Relaxed structures from a DFT study of N at the Σ9 (114)[1-10] symmetric tilt grain boundary in fcc Rh

They can include metastable forms and reference structures, such as a clean host or a free molecule. Learned potentials proposed many of the starting structures, and made any amorphous part.

A periodic cell (1 N and 216 Rh atoms), relaxed in r2SCAN with the first 32 atoms held:
217
Lattice="10.7498 0 0 5.3749 11.4019 0 0 0 24.5042" pbc="T T T"
Rh 3.359 2.843 0.064
Rh 6.047 2.843 0.064
Rh 8.734 2.843 0.064
Rh 11.422 2.843 0.064
Rh 6.047 10.683 0.658
Rh 8.734 10.683 0.658
Rh 11.422 10.683 0.658
Rh 14.109 10.683 0.658
Rh 3.359 6.33 1.08
Rh 6.047 6.33 1.08
Rh 8.734 6.33 1.08
Rh 11.422 6.33 1.08
Rh 2.016 1.375 1.727
Rh 4.703 1.375 1.727
Rh 7.39 1.375 1.727
Rh 10.078 1.375 1.727
Rh 3.359 7.076 22.777
Rh 6.047 7.076 22.777
Rh 8.734 7.076 22.777
Rh 11.422 7.076 22.777
Rh 2.016 0.629 23.424
Rh 4.703 0.629 23.424
Rh 7.39 0.629 23.424
Rh 10.078 0.629 23.424
Rh 4.703 4.982 23.847
Rh 7.39 4.982 23.847
Rh 10.078 4.982 23.847
Rh 12.766 4.982 23.847
Rh 4.703 8.544 24.44
Rh 7.39 8.544 24.44
Rh 10.078 8.544 24.44
Rh 12.766 8.544 24.44
Rh 2.015 4.123 2.216
Rh 4.703 4.122 2.219
Rh 7.39 4.122 2.23
Rh 10.077 4.121 2.22
Rh 6.045 8.621 2.236
Rh 8.733 8.621 2.235
Rh 11.421 8.617 2.237
Rh 14.108 8.616 2.237
Rh 11.43 11.047 3.178
Rh 14.102 11.048 3.178
Rh 6.042 11.057 3.187
Rh 8.74 11.057 3.187
Rh 4.701 6.619 3.373
Rh 7.391 6.628 3.37
Rh 10.08 6.619 3.373
Rh 12.766 6.616 3.373
Rh 3.361 2.267 3.836
Rh 6.049 2.263 3.835
Rh 8.731 2.263 3.835
Rh 11.42 2.266 3.836
Rh 4.7 9.162 4.436
Rh 7.39 9.159 4.433
Rh 10.08 9.161 4.436
Rh 12.765 9.16 4.442
Rh 3.361 4.726 4.647
Rh 6.05 4.725 4.641
Rh 8.73 4.725 4.641
Rh 11.418 4.726 4.647
Rh 2.016 0.367 5.295
Rh 4.716 0.368 5.294
Rh 7.391 0.365 5.316
Rh 10.066 0.368 5.294
Rh 6.047 7.217 5.628
Rh 8.735 7.217 5.628
Rh 11.422 7.225 5.628
Rh 14.109 7.226 5.628
Rh 4.716 2.849 6.105
Rh 7.391 2.838 6.122
Rh 10.065 2.849 6.105
Rh 2.016 2.874 6.102
Rh 8.737 9.85 6.604
Rh 6.044 9.85 6.604
Rh 11.419 9.87 6.627
Rh 14.112 9.87 6.627
Rh 4.705 5.32 6.918
Rh 7.391 5.302 6.918
Rh 10.076 5.32 6.918
Rh 12.765 5.331 6.923
Rh 0.568 1.015 7.531
Rh 3.465 1.015 7.53
Rh 6.063 0.958 7.596
Rh 8.72 0.958 7.596
Rh 4.704 7.931 7.817
Rh 7.391 7.897 7.813
Rh 10.078 7.931 7.817
Rh 12.766 7.934 7.817
Rh 6.046 3.414 8.41
Rh 8.736 3.414 8.41
Rh 3.366 3.472 8.397
Rh 11.416 3.473 8.397
N 2.017 0.794 8.735
Rh 7.39 10.316 8.919
Rh 10.101 10.459 8.904
Rh 12.765 10.475 8.891
Rh 15.429 10.458 8.904
Rh 3.361 6.041 9.061
Rh 6.045 6.01 9.051
Rh 8.736 6.01 9.051
Rh 11.419 6.041 9.06
Rh 7.392 1.572 10.049
Rh 6.033 8.425 10.035
Rh 8.75 8.425 10.035
Rh 11.426 8.47 10.033
Rh 14.106 8.47 10.032
Rh 4.724 1.577 10.056
Rh 10.059 1.576 10.055
Rh 2.017 1.676 10.388
Rh 4.699 4.312 10.527
Rh 7.391 4.309 10.526
Rh 10.083 4.312 10.527
Rh 12.765 4.345 10.549
Rh 6.034 10.726 11.23
Rh 8.747 10.726 11.23
Rh 11.423 10.773 11.194
Rh 14.107 10.772 11.194
Rh 3.36 6.413 11.605
Rh 6.046 6.395 11.601
Rh 8.734 6.395 11.601
Rh 11.42 6.413 11.605
Rh 6.047 2.886 12.223
Rh 8.732 2.887 12.224
Rh 3.375 2.935 12.281
Rh 11.405 2.934 12.28
Rh 4.704 8.543 12.345
Rh 7.389 8.535 12.344
Rh 10.075 8.543 12.346
Rh 12.764 8.552 12.339
Rh 2.015 0.744 12.946
Rh 4.704 0.749 12.919
Rh 7.39 0.742 12.916
Rh 10.075 0.749 12.919
Rh 4.708 5.108 13.373
Rh 7.39 5.09 13.363
Rh 10.072 5.108 13.373
Rh 12.765 5.112 13.38
Rh 6.047 10.046 13.986
Rh 8.732 10.046 13.986
Rh 11.421 10.047 13.981
Rh 14.108 10.047 13.981
Rh 2.015 2.804 14.548
Rh 4.713 2.797 14.533
Rh 7.39 2.794 14.52
Rh 10.068 2.797 14.533
Rh 6.051 7.3 14.508
Rh 8.731 7.3 14.507
Rh 11.419 7.298 14.501
Rh 14.112 7.298 14.501
Rh 2.015 0.357 15.475
Rh 4.703 0.356 15.46
Rh 7.39 0.353 15.458
Rh 10.077 0.356 15.46
Rh 3.361 4.799 15.657
Rh 6.049 4.797 15.656
Rh 8.732 4.797 15.656
Rh 11.419 4.8 15.657
Rh 12.766 9.149 16.102
Rh 4.704 9.153 16.105
Rh 7.391 9.153 16.11
Rh 10.078 9.153 16.105
Rh 3.363 2.245 16.722
Rh 6.05 2.244 16.721
Rh 8.731 2.244 16.721
Rh 11.417 2.245 16.723
Rh 4.703 6.693 16.921
Rh 7.389 6.694 16.92
Rh 10.076 6.693 16.921
Rh 12.764 6.693 16.922
Rh 6.043 11.033 17.593
Rh 8.736 11.033 17.593
Rh 11.422 11.032 17.59
Rh 14.107 11.033 17.59
Rh 2.015 4.188 17.898
Rh 4.705 4.189 17.898
Rh 7.39 4.189 17.898
Rh 10.076 4.19 17.898
Rh 6.046 8.563 18.39
Rh 8.734 8.564 18.39
Rh 11.422 8.562 18.387
Rh 14.109 8.562 18.387
Rh 2.015 1.527 18.895
Rh 4.705 1.526 18.896
Rh 7.39 1.527 18.896
Rh 10.075 1.526 18.896
Rh 3.36 6.09 19.189
Rh 6.047 6.091 19.19
Rh 8.734 6.091 19.19
Rh 11.421 6.09 19.19
Rh 7.391 10.433 19.863
Rh 10.079 10.431 19.864
Rh 12.766 10.432 19.861
Rh 15.452 10.431 19.864
Rh 3.359 3.468 20.071
Rh 6.047 3.468 20.072
Rh 8.733 3.468 20.072
Rh 11.421 3.468 20.071
Rh 4.702 7.974 20.667
Rh 7.389 7.975 20.667
Rh 10.077 7.974 20.667
Rh 12.764 7.974 20.666
Rh 0.671 0.923 21.14
Rh 3.359 0.923 21.14
Rh 6.047 0.922 21.141
Rh 8.733 0.922 21.141
Rh 4.702 5.363 21.313
Rh 7.39 5.364 21.313
Rh 10.078 5.363 21.313
Rh 12.765 5.363 21.313
Rh 2.015 2.925 22.27
Rh 4.702 2.925 22.27
Rh 7.39 2.925 22.271
Rh 10.078 2.925 22.27
Rh 6.046 9.824 22.287
Rh 8.733 9.825 22.287
Rh 11.42 9.824 22.287
Rh 14.108 9.824 22.288

A periodic cell (1 N and 216 Rh atoms), relaxed in r2SCAN with the first 32 atoms held:
217
Lattice="10.7498 0 0 5.3749 11.4019 0 0 0 24.5042" pbc="T T T"
Rh 3.359 2.843 0.064
Rh 6.047 2.843 0.064
Rh 8.734 2.843 0.064
Rh 11.422 2.843 0.064
Rh 6.047 10.683 0.658
Rh 8.734 10.683 0.658
Rh 11.422 10.683 0.658
Rh 14.109 10.683 0.658
Rh 3.359 6.33 1.08
Rh 6.047 6.33 1.08
Rh 8.734 6.33 1.08
Rh 11.422 6.33 1.08
Rh 2.016 1.375 1.727
Rh 4.703 1.375 1.727
Rh 7.39 1.375 1.727
Rh 10.078 1.375 1.727
Rh 3.359 7.076 22.777
Rh 6.047 7.076 22.777
Rh 8.734 7.076 22.777
Rh 11.422 7.076 22.777
Rh 2.016 0.629 23.424
Rh 4.703 0.629 23.424
Rh 7.39 0.629 23.424
Rh 10.078 0.629 23.424
Rh 4.703 4.982 23.847
Rh 7.39 4.982 23.847
Rh 10.078 4.982 23.847
Rh 12.766 4.982 23.847
Rh 4.703 8.544 24.44
Rh 7.39 8.544 24.44
Rh 10.078 8.544 24.44
Rh 12.766 8.544 24.44
Rh 2.014 4.126 2.217
Rh 4.702 4.125 2.218
Rh 7.389 4.124 2.227
Rh 10.077 4.125 2.219
Rh 6.045 8.627 2.237
Rh 8.734 8.628 2.237
Rh 11.422 8.627 2.239
Rh 14.107 8.627 2.239
Rh 6.046 11.064 3.194
Rh 8.735 11.064 3.194
Rh 11.423 11.064 3.198
Rh 14.107 11.064 3.197
Rh 4.703 6.626 3.37
Rh 7.391 6.627 3.368
Rh 10.078 6.626 3.37
Rh 12.765 6.626 3.371
Rh 3.364 2.267 3.835
Rh 6.053 2.267 3.831
Rh 8.728 2.267 3.831
Rh 11.418 2.267 3.835
Rh 4.701 9.171 4.44
Rh 7.39 9.175 4.436
Rh 10.079 9.17 4.44
Rh 12.765 9.169 4.444
Rh 3.36 4.731 4.644
Rh 6.048 4.729 4.638
Rh 8.731 4.729 4.638
Rh 11.419 4.731 4.644
Rh 2.016 0.375 5.321
Rh 4.707 0.375 5.323
Rh 7.391 0.375 5.33
Rh 10.074 0.375 5.323
Rh 6.054 7.238 5.617
Rh 8.727 7.238 5.617
Rh 11.418 7.235 5.624
Rh 14.112 7.235 5.623
Rh 2.015 2.849 6.088
Rh 7.39 2.847 6.116
Rh 4.721 2.854 6.093
Rh 10.059 2.854 6.093
Rh 6.046 9.867 6.626
Rh 8.734 9.868 6.626
Rh 11.421 9.878 6.631
Rh 14.109 9.878 6.631
Rh 4.713 5.34 6.903
Rh 7.39 5.325 6.916
Rh 10.068 5.339 6.903
Rh 12.765 5.349 6.907
Rh 0.67 0.95 7.576
Rh 3.361 0.95 7.576
Rh 6.043 0.974 7.605
Rh 8.738 0.974 7.604
Rh 4.705 7.934 7.809
Rh 7.391 7.926 7.81
Rh 10.076 7.934 7.809
Rh 12.765 7.941 7.813
Rh 3.473 3.454 8.322
Rh 11.308 3.454 8.322
Rh 6.068 3.433 8.405
Rh 8.712 3.433 8.404
Rh 7.39 10.438 8.882
Rh 10.071 10.481 8.89
Rh 12.765 10.482 8.883
Rh 15.459 10.48 8.89
Rh 6.045 6.028 9.052
Rh 8.734 6.028 9.052
Rh 3.361 6.056 9.06
Rh 11.419 6.056 9.06
N 2.015 3.006 9.442
Rh 4.727 1.571 10.046
Rh 7.391 1.575 10.034
Rh 10.054 1.57 10.045
Rh 6.042 8.448 10.017
Rh 8.74 8.448 10.017
Rh 11.419 8.483 10.019
Rh 14.113 8.483 10.019
Rh 2.015 1.314 10.241
Rh 7.391 4.318 10.531
Rh 4.717 4.334 10.553
Rh 10.064 4.333 10.552
Rh 12.766 4.448 10.693
Rh 6.031 10.693 11.227
Rh 8.748 10.693 11.228
Rh 11.426 10.769 11.181
Rh 14.104 10.768 11.181
Rh 6.049 6.409 11.603
Rh 8.731 6.409 11.603
Rh 3.379 6.453 11.625
Rh 11.401 6.452 11.624
Rh 6.048 2.849 12.204
Rh 8.732 2.849 12.205
Rh 3.377 2.852 12.23
Rh 11.403 2.851 12.229
Rh 7.389 8.535 12.338
Rh 4.708 8.553 12.344
Rh 10.071 8.552 12.344
Rh 12.764 8.575 12.323
Rh 2.014 0.703 12.94
Rh 4.708 0.708 12.924
Rh 7.39 0.712 12.923
Rh 10.07 0.708 12.924
Rh 7.39 5.068 13.347
Rh 4.706 5.073 13.351
Rh 10.075 5.073 13.351
Rh 12.765 5.105 13.368
Rh 6.048 10.023 14.001
Rh 8.732 10.023 14.001
Rh 11.421 10.022 13.996
Rh 14.108 10.022 13.996
Rh 2.015 2.78 14.511
Rh 4.706 2.772 14.509
Rh 7.39 2.774 14.504
Rh 10.075 2.772 14.509
Rh 6.048 7.277 14.493
Rh 8.734 7.276 14.494
Rh 11.421 7.28 14.495
Rh 14.111 7.28 14.495
Rh 2.015 0.342 15.474
Rh 4.702 0.337 15.464
Rh 7.39 0.338 15.462
Rh 10.078 0.337 15.464
Rh 3.361 4.779 15.643
Rh 6.047 4.779 15.64
Rh 8.734 4.778 15.639
Rh 11.42 4.779 15.644
Rh 4.703 9.132 16.11
Rh 7.391 9.136 16.114
Rh 10.079 9.132 16.11
Rh 12.766 9.135 16.11
Rh 3.36 2.236 16.71
Rh 6.045 2.236 16.706
Rh 8.735 2.236 16.706
Rh 11.42 2.236 16.71
Rh 4.702 6.675 16.916
Rh 7.389 6.676 16.913
Rh 10.076 6.675 16.916
Rh 12.764 6.677 16.915
Rh 6.044 11.021 17.594
Rh 8.735 11.021 17.595
Rh 11.421 11.021 17.591
Rh 14.107 11.021 17.591
Rh 2.016 4.178 17.888
Rh 4.705 4.176 17.89
Rh 7.39 4.176 17.888
Rh 10.076 4.176 17.89
Rh 6.046 8.55 18.389
Rh 8.734 8.55 18.389
Rh 11.422 8.55 18.389
Rh 14.108 8.55 18.389
Rh 2.015 1.522 18.888
Rh 4.704 1.521 18.888
Rh 7.39 1.521 18.889
Rh 10.075 1.521 18.888
Rh 3.36 6.079 19.186
Rh 6.047 6.079 19.185
Rh 8.734 6.079 19.185
Rh 11.422 6.079 19.186
Rh 7.391 10.425 19.864
Rh 10.079 10.424 19.863
Rh 12.766 10.425 19.863
Rh 15.453 10.424 19.863
Rh 3.359 3.462 20.067
Rh 6.047 3.463 20.068
Rh 8.733 3.463 20.068
Rh 11.421 3.463 20.067
Rh 4.701 7.967 20.666
Rh 7.389 7.967 20.666
Rh 10.077 7.967 20.667
Rh 12.764 7.967 20.667
Rh 0.671 0.92 21.136
Rh 3.358 0.919 21.136
Rh 6.046 0.919 21.137
Rh 8.734 0.918 21.137
Rh 4.703 5.359 21.312
Rh 7.39 5.36 21.312
Rh 10.077 5.359 21.312
Rh 12.765 5.359 21.311
Rh 2.015 2.922 22.268
Rh 4.702 2.923 22.269
Rh 7.39 2.923 22.268
Rh 10.077 2.923 22.268
Rh 6.046 9.822 22.286
Rh 8.733 9.822 22.285
Rh 11.42 9.822 22.287
Rh 14.108 9.822 22.287

A periodic cell (1 N and 215 Rh atoms), relaxed in r2SCAN with the first 32 atoms held:
216
Lattice="10.7498 0 0 5.3749 11.4019 0 0 0 24.5042" pbc="T T T"
Rh 3.359 2.843 0.064
Rh 6.047 2.843 0.064
Rh 8.734 2.843 0.064
Rh 11.422 2.843 0.064
Rh 6.047 10.683 0.658
Rh 8.734 10.683 0.658
Rh 11.422 10.683 0.658
Rh 14.109 10.683 0.658
Rh 3.359 6.33 1.08
Rh 6.047 6.33 1.08
Rh 8.734 6.33 1.08
Rh 11.422 6.33 1.08
Rh 2.016 1.375 1.727
Rh 4.703 1.375 1.727
Rh 7.39 1.375 1.727
Rh 10.078 1.375 1.727
Rh 3.359 7.076 22.777
Rh 6.047 7.076 22.777
Rh 8.734 7.076 22.777
Rh 11.422 7.076 22.777
Rh 2.016 0.629 23.424
Rh 4.703 0.629 23.424
Rh 7.39 0.629 23.424
Rh 10.078 0.629 23.424
Rh 4.703 4.982 23.847
Rh 7.39 4.982 23.847
Rh 10.078 4.982 23.847
Rh 12.766 4.982 23.847
Rh 4.703 8.544 24.44
Rh 7.39 8.544 24.44
Rh 10.078 8.544 24.44
Rh 12.766 8.544 24.44
Rh 2.015 4.12 2.224
Rh 4.702 4.119 2.231
Rh 7.39 4.118 2.233
Rh 10.078 4.121 2.225
Rh 6.046 8.622 2.24
Rh 8.735 8.622 2.241
Rh 11.421 8.623 2.241
Rh 14.107 8.621 2.241
Rh 6.047 11.057 3.197
Rh 8.737 11.056 3.198
Rh 11.422 11.059 3.201
Rh 14.107 11.057 3.198
Rh 4.704 6.619 3.376
Rh 7.389 6.619 3.376
Rh 10.079 6.618 3.375
Rh 12.765 6.618 3.376
Rh 3.359 2.258 3.846
Rh 6.047 2.257 3.848
Rh 8.735 2.258 3.845
Rh 11.422 2.263 3.839
Rh 4.702 9.159 4.444
Rh 7.391 9.158 4.444
Rh 10.078 9.159 4.449
Rh 12.765 9.159 4.448
Rh 3.359 4.719 4.646
Rh 6.046 4.719 4.65
Rh 8.734 4.719 4.646
Rh 11.421 4.719 4.651
Rh 2.018 0.361 5.325
Rh 4.705 0.363 5.333
Rh 7.389 0.363 5.333
Rh 10.076 0.36 5.326
Rh 6.047 7.217 5.636
Rh 8.734 7.215 5.63
Rh 11.422 7.221 5.63
Rh 14.11 7.215 5.63
Rh 2.026 2.836 6.124
Rh 4.707 2.84 6.122
Rh 7.387 2.84 6.122
Rh 10.068 2.836 6.125
Rh 6.047 9.839 6.634
Rh 8.735 9.858 6.636
Rh 11.421 9.867 6.639
Rh 14.108 9.858 6.636
Rh 4.702 5.311 6.928
Rh 7.392 5.31 6.928
Rh 10.075 5.319 6.927
Rh 12.769 5.32 6.927
Rh 0.673 0.927 7.562
Rh 3.361 0.958 7.594
Rh 6.047 0.962 7.609
Rh 8.734 0.958 7.594
Rh 4.695 7.907 7.829
Rh 7.4 7.906 7.829
Rh 10.078 7.923 7.82
Rh 12.766 7.924 7.82
Rh 11.423 3.443 8.342
Rh 3.396 3.422 8.394
Rh 6.048 3.418 8.42
Rh 8.699 3.422 8.396
Rh 7.391 10.453 8.892
Rh 10.076 10.474 8.896
Rh 12.767 10.473 8.896
Rh 15.453 10.453 8.891
Rh 3.342 6.013 9.07
Rh 6.047 6.015 9.061
Rh 8.752 6.013 9.071
Rh 11.422 6.044 9.069
Rh 4.705 1.565 10.045
Rh 7.39 1.565 10.045
Rh 6.048 8.45 10.025
Rh 8.739 8.459 10.029
Rh 11.423 8.475 10.024
Rh 14.106 8.459 10.029
Rh 2.068 1.457 10.089
Rh 10.025 1.457 10.088
N 11.422 2.828 10.194
Rh 4.686 4.308 10.532
Rh 7.408 4.308 10.532
Rh 10.079 4.283 10.643
Rh 12.766 4.283 10.641
Rh 6.047 10.706 11.235
Rh 8.737 10.73 11.219
Rh 14.106 10.73 11.22
Rh 11.422 10.757 11.196
Rh 3.362 6.406 11.604
Rh 6.047 6.398 11.593
Rh 8.731 6.405 11.604
Rh 11.422 6.419 11.594
Rh 3.407 2.868 12.248
Rh 6.046 2.875 12.207
Rh 8.685 2.867 12.248
Rh 4.705 8.536 12.343
Rh 7.387 8.536 12.343
Rh 10.078 8.538 12.34
Rh 12.764 8.539 12.34
Rh 4.702 0.727 12.909
Rh 7.389 0.727 12.909
Rh 1.979 0.803 12.872
Rh 10.113 0.803 12.871
Rh 4.703 5.095 13.357
Rh 7.392 5.096 13.358
Rh 10.086 5.11 13.355
Rh 12.758 5.11 13.355
Rh 11.421 10.038 13.977
Rh 6.047 10.061 13.958
Rh 8.726 10.059 13.972
Rh 14.117 10.059 13.972
Rh 1.986 2.811 14.453
Rh 4.702 2.796 14.509
Rh 7.393 2.796 14.509
Rh 10.109 2.811 14.453
Rh 6.047 7.291 14.495
Rh 8.73 7.313 14.514
Rh 11.423 7.291 14.494
Rh 14.115 7.314 14.514
Rh 2.009 0.373 15.425
Rh 4.7 0.356 15.448
Rh 7.394 0.356 15.449
Rh 10.084 0.374 15.424
Rh 3.353 4.796 15.633
Rh 6.047 4.794 15.641
Rh 8.741 4.795 15.633
Rh 11.422 4.79 15.627
Rh 4.707 9.156 16.087
Rh 7.388 9.156 16.087
Rh 10.075 9.153 16.089
Rh 12.769 9.153 16.09
Rh 6.047 2.249 16.701
Rh 3.353 2.252 16.691
Rh 8.741 2.252 16.691
Rh 11.422 2.261 16.686
Rh 4.703 6.695 16.911
Rh 7.389 6.695 16.911
Rh 10.077 6.694 16.912
Rh 12.765 6.694 16.912
Rh 6.046 11.04 17.566
Rh 8.728 11.038 17.572
Rh 11.421 11.037 17.575
Rh 14.115 11.038 17.571
Rh 2.016 4.19 17.886
Rh 4.702 4.192 17.884
Rh 7.392 4.191 17.884
Rh 10.078 4.19 17.886
Rh 6.046 8.567 18.376
Rh 8.734 8.566 18.377
Rh 11.422 8.565 18.377
Rh 14.109 8.566 18.377
Rh 2.012 1.534 18.876
Rh 4.693 1.537 18.868
Rh 7.399 1.537 18.868
Rh 10.081 1.534 18.876
Rh 3.36 6.093 19.181
Rh 6.047 6.093 19.183
Rh 8.734 6.093 19.181
Rh 11.422 6.091 19.181
Rh 7.39 10.435 19.848
Rh 10.077 10.437 19.847
Rh 12.767 10.437 19.847
Rh 15.455 10.435 19.848
Rh 3.358 3.471 20.063
Rh 6.046 3.468 20.063
Rh 8.735 3.472 20.063
Rh 11.421 3.47 20.064
Rh 4.702 7.977 20.663
Rh 7.389 7.977 20.662
Rh 10.076 7.978 20.661
Rh 12.765 7.978 20.661
Rh 0.671 0.925 21.132
Rh 3.359 0.926 21.129
Rh 6.046 0.927 21.123
Rh 8.733 0.927 21.128
Rh 4.703 5.365 21.309
Rh 7.39 5.365 21.308
Rh 10.078 5.367 21.308
Rh 12.764 5.367 21.308
Rh 2.015 2.926 22.266
Rh 4.702 2.926 22.264
Rh 7.39 2.926 22.264
Rh 10.077 2.926 22.266
Rh 6.046 9.827 22.282
Rh 8.732 9.827 22.278
Rh 11.42 9.83 22.274
Rh 14.109 9.828 22.278

A slab (1 N and 216 Rh atoms, net moment 5.4 μB), relaxed in r2SCAN with the first 32 atoms held:
217
Lattice="10.7498 0 0 5.3749 11.4019 0 0 0 37.09" pbc="T T F"
Rh 3.36 7.096 17.914
Rh 6.048 7.096 17.914
Rh 8.735 7.096 17.914
Rh 11.423 7.096 17.914
Rh 2.017 0.627 18.522
Rh 4.704 0.627 18.522
Rh 7.391 0.627 18.522
Rh 10.079 0.627 18.522
Rh 4.704 5.004 19.015
Rh 7.391 5.004 19.015
Rh 10.079 5.004 19.015
Rh 12.767 5.004 19.015
Rh 4.704 8.548 19.587
Rh 7.391 8.548 19.587
Rh 10.079 8.548 19.587
Rh 12.767 8.548 19.587
Rh 3.36 2.859 19.709
Rh 6.048 2.859 19.709
Rh 8.735 2.859 19.709
Rh 11.423 2.859 19.709
Rh 6.048 10.693 20.263
Rh 8.735 10.693 20.263
Rh 11.423 10.693 20.263
Rh 14.11 10.693 20.263
Rh 3.36 6.315 20.772
Rh 6.048 6.315 20.772
Rh 8.735 6.315 20.772
Rh 11.423 6.315 20.772
Rh 2.017 1.376 21.355
Rh 4.704 1.376 21.355
Rh 7.391 1.376 21.355
Rh 10.079 1.376 21.355
Rh 3.361 5.985 6.488
Rh 6.048 5.961 6.492
Rh 8.735 5.985 6.488
Rh 11.423 6.024 6.475
N 11.423 1.577 7.037
Rh 11.423 3.432 7.26
Rh 3.417 3.332 7.372
Rh 6.048 3.259 7.377
Rh 8.678 3.33 7.372
Rh 4.703 7.895 7.701
Rh 7.392 7.895 7.701
Rh 10.075 7.914 7.703
Rh 12.77 7.914 7.703
Rh 2.113 0.751 7.901
Rh 9.982 0.753 7.9
Rh 4.715 0.901 7.952
Rh 7.38 0.901 7.952
Rh 4.703 5.347 8.584
Rh 7.393 5.347 8.584
Rh 10.08 5.35 8.574
Rh 12.766 5.35 8.574
Rh 6.048 9.869 8.95
Rh 8.743 9.905 8.912
Rh 11.424 9.927 8.903
Rh 14.104 9.905 8.913
Rh 2.019 2.843 9.53
Rh 10.078 2.844 9.531
Rh 4.702 2.858 9.574
Rh 7.395 2.857 9.574
Rh 6.049 7.313 9.902
Rh 8.736 7.32 9.908
Rh 11.423 7.323 9.899
Rh 14.111 7.32 9.908
Rh 2.021 0.316 10.424
Rh 4.703 0.315 10.419
Rh 7.393 0.315 10.419
Rh 10.076 0.315 10.424
Rh 3.354 4.773 10.804
Rh 6.048 4.774 10.809
Rh 8.742 4.773 10.804
Rh 11.423 4.77 10.798
Rh 4.705 9.211 11.235
Rh 7.393 9.21 11.235
Rh 10.079 9.213 11.223
Rh 12.768 9.213 11.223
Rh 3.354 2.228 11.747
Rh 8.742 2.228 11.747
Rh 11.423 2.225 11.726
Rh 6.048 2.226 11.751
Rh 4.7 6.681 12.119
Rh 7.396 6.681 12.119
Rh 10.083 6.687 12.118
Rh 12.763 6.687 12.119
Rh 8.737 11.082 12.638
Rh 11.423 11.084 12.636
Rh 14.109 11.081 12.638
Rh 6.048 11.072 12.656
Rh 2.014 4.149 13.037
Rh 4.703 4.15 13.037
Rh 7.394 4.149 13.038
Rh 10.082 4.149 13.037
Rh 6.048 8.584 13.508
Rh 8.739 8.589 13.507
Rh 11.423 8.593 13.505
Rh 14.108 8.589 13.506
Rh 2.014 1.563 13.969
Rh 4.7 1.563 13.969
Rh 7.395 1.563 13.968
Rh 10.082 1.562 13.969
Rh 3.359 6.081 14.352
Rh 6.048 6.078 14.353
Rh 8.736 6.081 14.352
Rh 11.422 6.08 14.352
Rh 7.392 10.46 14.944
Rh 10.079 10.461 14.941
Rh 12.768 10.462 14.942
Rh 15.455 10.46 14.944
Rh 3.36 3.478 15.216
Rh 6.048 3.476 15.215
Rh 8.736 3.478 15.216
Rh 11.423 3.478 15.215
Rh 4.703 7.987 15.784
Rh 7.392 7.987 15.784
Rh 10.08 7.99 15.787
Rh 12.765 7.99 15.787
Rh 0.673 0.945 16.233
Rh 3.36 0.946 16.231
Rh 6.048 0.944 16.23
Rh 8.736 0.945 16.232
Rh 4.704 5.368 16.479
Rh 7.391 5.368 16.479
Rh 10.079 5.369 16.479
Rh 12.766 5.369 16.479
Rh 2.017 2.935 17.414
Rh 4.704 2.934 17.413
Rh 7.392 2.935 17.413
Rh 10.08 2.935 17.414
Rh 6.047 9.836 17.386
Rh 8.734 9.841 17.377
Rh 11.422 9.84 17.385
Rh 14.11 9.84 17.377
Rh 2.016 4.139 21.918
Rh 4.703 4.139 21.917
Rh 7.391 4.139 21.917
Rh 10.078 4.139 21.918
Rh 6.048 8.629 21.876
Rh 8.735 8.629 21.875
Rh 11.423 8.628 21.876
Rh 14.11 8.629 21.875
Rh 6.047 11.062 22.809
Rh 8.735 11.062 22.809
Rh 11.422 11.062 22.809
Rh 14.109 11.062 22.809
Rh 4.704 6.648 23.067
Rh 7.391 6.648 23.067
Rh 10.078 6.648 23.067
Rh 12.766 6.648 23.067
Rh 3.36 2.279 23.473
Rh 6.047 2.279 23.474
Rh 8.735 2.279 23.473
Rh 11.422 2.279 23.474
Rh 4.704 9.17 24.077
Rh 7.391 9.17 24.077
Rh 10.079 9.169 24.077
Rh 12.766 9.17 24.077
Rh 3.361 4.753 24.35
Rh 6.048 4.753 24.35
Rh 8.736 4.753 24.35
Rh 11.423 4.753 24.35
Rh 2.017 0.363 24.935
Rh 4.704 0.363 24.935
Rh 7.391 0.363 24.935
Rh 10.079 0.363 24.935
Rh 6.048 7.27 25.341
Rh 8.735 7.27 25.341
Rh 11.422 7.27 25.341
Rh 14.11 7.27 25.341
Rh 2.016 2.875 25.753
Rh 4.704 2.875 25.753
Rh 7.391 2.875 25.753
Rh 10.079 2.875 25.753
Rh 6.048 9.843 26.273
Rh 8.735 9.843 26.273
Rh 11.422 9.843 26.273
Rh 14.11 9.843 26.273
Rh 4.704 5.375 26.63
Rh 7.391 5.375 26.63
Rh 10.078 5.375 26.63
Rh 12.766 5.375 26.63
Rh 0.673 0.959 27.148
Rh 3.36 0.959 27.148
Rh 6.048 0.959 27.148
Rh 8.735 0.959 27.148
Rh 4.703 7.888 27.569
Rh 7.39 7.888 27.569
Rh 10.078 7.888 27.569
Rh 12.765 7.888 27.569
Rh 3.36 3.464 27.985
Rh 6.047 3.464 27.985
Rh 8.735 3.464 27.985
Rh 11.422 3.464 27.985
Rh 7.392 10.46 28.475
Rh 10.079 10.46 28.475
Rh 12.767 10.46 28.475
Rh 15.454 10.46 28.475
Rh 3.36 6.038 28.926
Rh 6.048 6.038 28.926
Rh 8.735 6.038 28.926
Rh 11.423 6.038 28.926
Rh 2.017 1.624 29.428
Rh 4.705 1.624 29.428
Rh 7.392 1.624 29.428
Rh 10.08 1.624 29.428
Rh 6.048 8.568 29.725
Rh 8.736 8.568 29.725
Rh 11.423 8.568 29.725
Rh 14.11 8.568 29.725
Rh 2.017 4.142 30.103
Rh 4.704 4.142 30.103
Rh 7.391 4.142 30.103
Rh 10.079 4.142 30.103
Rh 6.048 11.108 30.59
Rh 8.735 11.108 30.59
Rh 11.423 11.108 30.59
Rh 14.11 11.108 30.59
